Relaxed structures: R3m BaTiO3(11-20) on P-4m2 AlInP2(100) [zincblende (110)]

3 cells of BaTiO3(11-20) on 3 of AlInP2(100), with [0001] along [011]; the film is strained by +0.4% and −0.1% in the plane and +0.2% along its normal. The learned potential PET-MAD placed the film on the substrate, for up to three pairs of terminations. DFT then relaxed up to 6 Å on each side of the interface, with the rest of the substrate held and the rest of the film rigid, and the same atoms of each slab alone.

The interface (15 Al, 21 Ba, 15 In, 63 O, 30 P and 21 Ti atoms), relaxed in r2SCAN+rVV10:
165
Lattice="3.9996 5.688 0 -7.9992 5.688 0 0 0 53.76" pbc="T T F"
P -2.005 3.938 7.372
P 1.995 3.938 7.372
P -2.005 9.625 7.372
In -4.005 5.266 7.955
In -0.006 5.266 7.955
In -4.005 10.954 7.955
P 0 1.528 9.51
Al -1.999 2.82 9.461
P -4 7.216 9.51
P 0 7.216 9.51
Al -5.999 8.508 9.461
Al -1.999 8.508 9.461
P -1.998 4.105 11.503
P 2.001 4.105 11.503
P -1.999 9.793 11.503
In -3.997 5.67 11.55
In 0.002 5.67 11.55
In -3.997 11.358 11.55
P 0 1.55 13.518
Al -2 2.844 13.518
Al 2 2.844 13.518
P -4 7.238 13.518
P 0 7.238 13.518
Al -2 8.532 13.518
In 0 0 15.518
P -2 4.138 15.518
P 2 4.138 15.518
In -4 5.688 15.518
In 0 5.688 15.518
P -2 9.826 15.518
P 0 1.55 17.518
Al -2 2.844 17.518
Al 2 2.844 17.518
P -4 7.238 17.518
P 0 7.238 17.518
Al -2 8.532 17.518
In 0 0 19.518
P -2 4.138 19.518
P 2 4.138 19.518
In -4 5.688 19.518
In 0 5.688 19.518
P -2 9.826 19.518
P 0.018 1.571 21.512
Al -1.988 2.875 21.517
P 0.006 7.289 21.456
Al -5.963 8.511 21.491
Al -2.019 8.519 21.539
P -3.999 7.164 21.602
P 2.058 4.232 23.383
In 0.055 5.733 23.42
P -1.937 4.186 23.501
In -7.913 5.741 23.526
In -4.055 5.588 23.642
P -2.051 9.72 23.631
Al -1.803 2.758 25.398
P 0.15 7.252 25.377
Al -2.033 8.073 25.413
Al 1.987 3.182 25.45
P 0.179 1.453 25.608
P -4.262 7.195 25.683
O 1.887 4.406 26.814
O -1.63 3.752 26.869
O -2.008 8.253 27.231
Ba -5.841 4.992 27.818
Ba -0.49 6.235 28.147
Ti -3.486 7.627 28.192
O -1.936 1.389 28.304
O -3.221 5.391 28.347
Ti 2.665 5.361 28.281
Ba 0.645 2.597 28.361
Ti -2.555 3.682 28.424
O -4.274 9.2 28.366
O -7.83 5.857 29.518
O -3.94 2.951 29.561
O 1.477 4.802 29.636
O -5.269 6.872 29.637
O -1.243 3.94 29.671
O -2.479 7.65 29.784
O -5.832 4.408 31.032
Ti -6.456 6.456 30.982
Ti -1.16 8.384 31.007
Ba -1.852 1.593 31.076
O 0.767 2.493 31.092
Ba -3.206 5.479 31.098
O -0.462 6.243 31.073
Ba -4.473 9.22 31.064
Ti 0.163 4.53 31.169
O -3.846 3 32.427
O -5.223 6.788 32.438
O 0.078 0.129 32.486
O -1.194 3.957 32.492
O 1.452 4.873 32.464
O -2.532 7.745 32.52
O -1.851 1.544 33.888
Ba 0.829 2.589 33.885
Ti -2.466 3.604 33.884
Ba -5.837 4.485 33.885
O -3.184 5.336 33.888
Ti 2.867 5.5 33.884
Ba -0.504 6.381 33.885
Ti -3.799 7.396 33.884
O -4.518 9.128 33.888
O 0.096 0.154 35.292
O -3.903 2.995 35.322
O -1.238 3.946 35.292
O 1.43 4.891 35.322
O -5.236 6.787 35.322
O -2.571 7.738 35.292
Ba -1.838 1.641 36.718
O 0.815 2.492 36.722
O -5.851 4.388 36.722
Ti 0.201 4.552 36.718
Ba -3.171 5.433 36.718
O -0.518 6.284 36.722
Ti -6.465 6.448 36.718
Ti -1.133 8.344 36.718
Ba -4.504 9.225 36.718
O -3.904 2.998 38.125
O 1.429 4.894 38.125
O -5.237 6.79 38.125
O 0.096 0.151 38.155
O -1.237 3.943 38.155
O -2.57 7.735 38.155
O -1.851 1.544 39.555
Ba 0.829 2.589 39.552
Ti -2.466 3.604 39.551
Ba -5.837 4.485 39.552
O -3.184 5.336 39.555
Ti 2.867 5.5 39.551
Ba -0.504 6.381 39.552
Ti -3.799 7.396 39.551
O -4.518 9.128 39.555
O 0.096 0.154 40.959
O -3.903 2.995 40.989
O -1.238 3.946 40.959
O 1.43 4.891 40.989
O -5.236 6.787 40.989
O -2.571 7.738 40.959
Ba -1.856 1.64 42.347
Ba -3.189 5.432 42.347
Ba -4.523 9.224 42.347
O 0.803 2.495 42.401
O -5.863 4.391 42.401
Ti 0.204 4.574 42.405
O -0.53 6.287 42.401
Ti -6.462 6.47 42.405
Ti -1.129 8.366 42.405
O 0.08 0.149 43.707
O -1.254 3.941 43.707
O -2.587 7.733 43.707
O -3.994 2.952 43.87
O 1.338 4.848 43.87
O -5.328 6.744 43.87
Ti -2.337 3.624 45.117
Ti 2.996 5.519 45.117
Ti -3.67 7.415 45.117
O -1.98 1.524 45.197
O -3.313 5.316 45.197
O -4.646 9.108 45.197
Ba 0.803 2.57 45.345
Ba -5.863 4.466 45.345
Ba -0.53 6.362 45.345
O -1.185 3.96 46.376
O -7.851 5.856 46.376
O -2.518 7.752 46.376

The strained slab of R3m BaTiO3(11-20) alone (21 Ba, 63 O and 21 Ti atoms), relaxed in r2SCAN+rVV10:
105
Lattice="3.9996 5.688 0 -7.9992 5.688 0 0 0 33.6" pbc="T T F"
O -1.129 3.986 7.157
O -7.795 5.883 7.157
O -2.462 7.778 7.157
Ba 0.843 2.568 8.194
Ba -5.823 4.464 8.194
Ba -0.491 6.36 8.194
O -1.937 1.557 8.33
O -3.27 5.349 8.33
O -4.603 9.141 8.33
Ti -2.28 3.598 8.398
Ti 3.053 5.494 8.398
Ti -3.613 7.391 8.397
O -3.962 2.968 9.646
O 1.371 4.864 9.646
O -5.295 6.761 9.646
O -1.222 3.946 9.82
O -7.888 5.842 9.82
O -2.555 7.738 9.82
O 0.836 2.504 11.115
O -5.83 4.4 11.115
Ti 0.248 4.578 11.117
O -0.497 6.296 11.115
Ti -6.418 6.474 11.117
Ti -1.085 8.37 11.117
Ba -1.817 1.641 11.163
Ba -3.15 5.433 11.163
Ba -4.483 9.225 11.163
O -3.843 3.01 12.502
O 1.489 4.906 12.502
O -5.176 6.802 12.502
O -1.188 3.952 12.589
O -7.854 5.848 12.589
O -2.521 7.744 12.589
O -1.812 1.559 13.967
Ba 0.868 2.605 13.963
Ti -2.426 3.62 13.963
Ba -5.798 4.501 13.963
O -3.145 5.351 13.967
Ti 2.906 5.516 13.963
Ba -0.465 6.397 13.963
Ti -3.76 7.412 13.963
O -4.478 9.143 13.967
O -3.864 3.01 15.4
O -1.198 3.961 15.37
O 1.469 4.906 15.4
O -7.864 5.857 15.37
O -5.197 6.802 15.4
O -2.531 7.753 15.37
Ba -1.798 1.657 16.797
O 0.855 2.507 16.8
O -5.811 4.403 16.8
Ti 0.24 4.568 16.796
Ba -3.131 5.449 16.797
O -0.478 6.299 16.8
Ti -6.426 6.464 16.796
Ti -1.093 8.36 16.796
Ba -4.465 9.241 16.797
O -3.865 3.013 18.204
O -1.198 3.958 18.234
O 1.468 4.909 18.204
O -7.864 5.854 18.234
O -5.198 6.805 18.204
O -2.531 7.75 18.234
O -1.812 1.559 19.633
Ba 0.868 2.605 19.63
Ti -2.426 3.62 19.629
Ba -5.798 4.501 19.63
O -3.145 5.351 19.633
Ti 2.906 5.516 19.629
Ba -0.465 6.397 19.63
Ti -3.76 7.412 19.629
O -4.478 9.143 19.633
O -1.198 3.961 21.037
O -7.864 5.857 21.037
O -2.531 7.753 21.037
O -3.864 3.01 21.067
O 1.469 4.906 21.067
O -5.197 6.802 21.067
Ba -1.817 1.656 22.426
Ba -3.15 5.448 22.426
Ba -4.483 9.24 22.426
O 0.843 2.51 22.48
O -5.823 4.406 22.48
Ti 0.244 4.589 22.484
O -0.491 6.302 22.48
Ti -6.422 6.485 22.484
Ti -1.089 8.381 22.484
O -1.214 3.957 23.785
O -7.88 5.853 23.785
O -2.547 7.749 23.785
O -3.955 2.968 23.948
O 1.378 4.864 23.948
O -5.288 6.76 23.948
Ti -2.297 3.639 25.195
Ti 3.036 5.535 25.195
Ti -3.63 7.431 25.195
O -1.94 1.54 25.276
O -3.273 5.332 25.276
O -4.607 9.123 25.276
Ba 0.843 2.586 25.423
Ba -5.823 4.482 25.423
Ba -0.49 6.378 25.423
O -1.146 3.975 26.454
O -7.812 5.871 26.454
O -2.479 7.767 26.454

The interface (15 Al, 21 Ba, 15 In, 63 O, 30 P and 21 Ti atoms), relaxed in r2SCAN+rVV10:
165
Lattice="3.9996 5.688 0 -7.9992 5.688 0 0 0 53.76" pbc="T T F"
P -0.003 1.447 7.179
P -4.002 7.135 7.179
P -0.003 7.135 7.179
Al -2.002 2.474 7.853
Al -6.002 8.162 7.853
Al -2.002 8.162 7.853
In 0.002 0.021 9.304
In -3.998 5.709 9.304
In 0.002 5.709 9.304
P -2 4.163 9.472
P 2 4.163 9.472
P -2 9.851 9.472
P 0.001 1.526 11.391
Al -1.999 2.829 11.448
P -3.999 7.214 11.391
P 0.001 7.214 11.391
Al -5.998 8.517 11.448
Al -1.998 8.517 11.448
In 0 0 13.42
P -2 4.138 13.42
P 2 4.138 13.42
In -4 5.688 13.42
In 0 5.688 13.42
P -2 9.826 13.42
P 0 1.55 15.42
Al -2 2.844 15.42
Al 2 2.844 15.42
P -4 7.238 15.42
P 0 7.238 15.42
Al -2 8.532 15.42
In 0 0 17.42
P -2 4.138 17.42
P 2 4.138 17.42
In -4 5.688 17.42
In 0 5.688 17.42
P -2 9.826 17.42
P 0 1.55 19.42
Al -2 2.844 19.42
Al 2 2.844 19.42
P -4 7.238 19.42
P 0 7.238 19.42
Al -2 8.532 19.42
P 1.976 4.098 21.422
In -3.986 5.703 21.434
In 0.009 5.669 21.386
In 3.962 5.684 21.439
P -1.998 9.859 21.384
P -1.993 4.126 21.458
P 0.022 7.293 23.345
Al 1.917 2.783 23.419
P -3.988 7.317 23.384
Al -1.973 8.607 23.397
P -0.048 1.428 23.544
Al -1.959 2.836 23.477
In 0.166 5.524 25.066
In -4.053 10.921 25.308
In -4.077 5.811 25.386
P -1.848 9.706 25.441
P 1.888 3.816 25.514
P -2.02 4.29 25.454
O -1.905 3.594 26.924
O -3.812 7.164 26.968
O 3.729 5.826 27.334
Ba 0.272 2.48 28.304
Ba -1.162 6.159 28.445
O 1.491 7.041 28.409
O -3.755 5.002 28.488
Ba -2.4 9.99 28.509
Ti -3.02 3.342 28.625
Ti 2.409 5.392 28.598
Ti -4.423 7.323 28.635
O -5.081 9.071 28.596
O 0.842 4.762 29.735
O -5.834 6.618 29.682
O -1.724 3.749 29.808
O -3.043 7.581 29.806
O -0.431 8.442 29.753
O 3.507 5.762 29.974
O -1.084 6.167 31.244
O -2.39 9.979 31.248
O 0.301 2.413 31.258
Ti -0.316 4.314 31.311
Ba -3.725 5.246 31.327
Ba 1.602 7.156 31.343
Ti -7.033 6.23 31.352
Ti -1.69 8.085 31.351
Ba -5.062 9.078 31.359
O 0.954 4.774 32.633
O -5.703 6.664 32.626
O -0.395 8.547 32.637
O -1.72 3.819 32.681
O 3.639 5.736 32.714
O -3.048 7.613 32.677
Ba 0.304 2.439 34.125
Ti -2.991 3.454 34.124
O -3.709 5.186 34.128
Ti 2.342 5.351 34.124
Ba -1.03 6.231 34.125
O 1.623 7.082 34.128
Ti -4.324 7.246 34.124
O -5.043 8.978 34.128
Ba -2.363 10.023 34.125
O -1.763 3.796 35.532
O 3.57 5.692 35.532
O -3.096 7.588 35.532
O 0.905 4.741 35.562
O -5.762 6.637 35.562
O -0.429 8.533 35.562
O 0.29 2.342 36.961
Ti -0.325 4.403 36.957
Ba -3.696 5.283 36.958
O -1.043 6.134 36.961
Ti -6.99 6.298 36.957
Ba 1.637 7.179 36.958
Ti -1.658 8.194 36.957
Ba -5.029 9.075 36.958
O -2.376 9.926 36.961
O -1.762 3.793 38.395
O 0.904 4.744 38.365
O 3.571 5.689 38.395
O -5.762 6.64 38.365
O -3.095 7.585 38.395
O -0.429 8.536 38.365
Ba 0.304 2.439 39.791
Ti -2.991 3.454 39.79
O -3.709 5.186 39.794
Ti 2.342 5.351 39.79
Ba -1.03 6.231 39.791
O 1.623 7.082 39.794
Ti -4.324 7.246 39.79
O -5.043 8.978 39.794
Ba -2.363 10.023 39.791
O -1.763 3.796 41.198
O 0.905 4.741 41.228
O 3.57 5.692 41.198
O -5.762 6.637 41.228
O -3.096 7.588 41.198
O -0.429 8.533 41.228
O 0.278 2.345 42.641
Ti -0.321 4.424 42.645
Ba -3.715 5.282 42.587
O -1.055 6.137 42.641
Ti -6.987 6.32 42.645
Ba 1.618 7.178 42.587
Ti -1.654 8.216 42.645
Ba -5.048 9.074 42.587
O -2.388 9.929 42.641
O -1.779 3.791 43.946
O 3.554 5.687 43.946
O -3.112 7.583 43.946
O 0.813 4.699 44.11
O -5.853 6.595 44.11
O -0.52 8.491 44.11
Ti -2.862 3.474 45.356
O -3.838 5.166 45.437
Ti 2.471 5.37 45.356
O 1.495 7.062 45.437
Ti -4.195 7.266 45.356
O -5.171 8.958 45.437
Ba 0.278 2.42 45.585
Ba -1.055 6.212 45.585
Ba -2.388 10.004 45.585
O -1.71 3.81 46.615
O 3.623 5.706 46.615
O -3.043 7.602 46.615
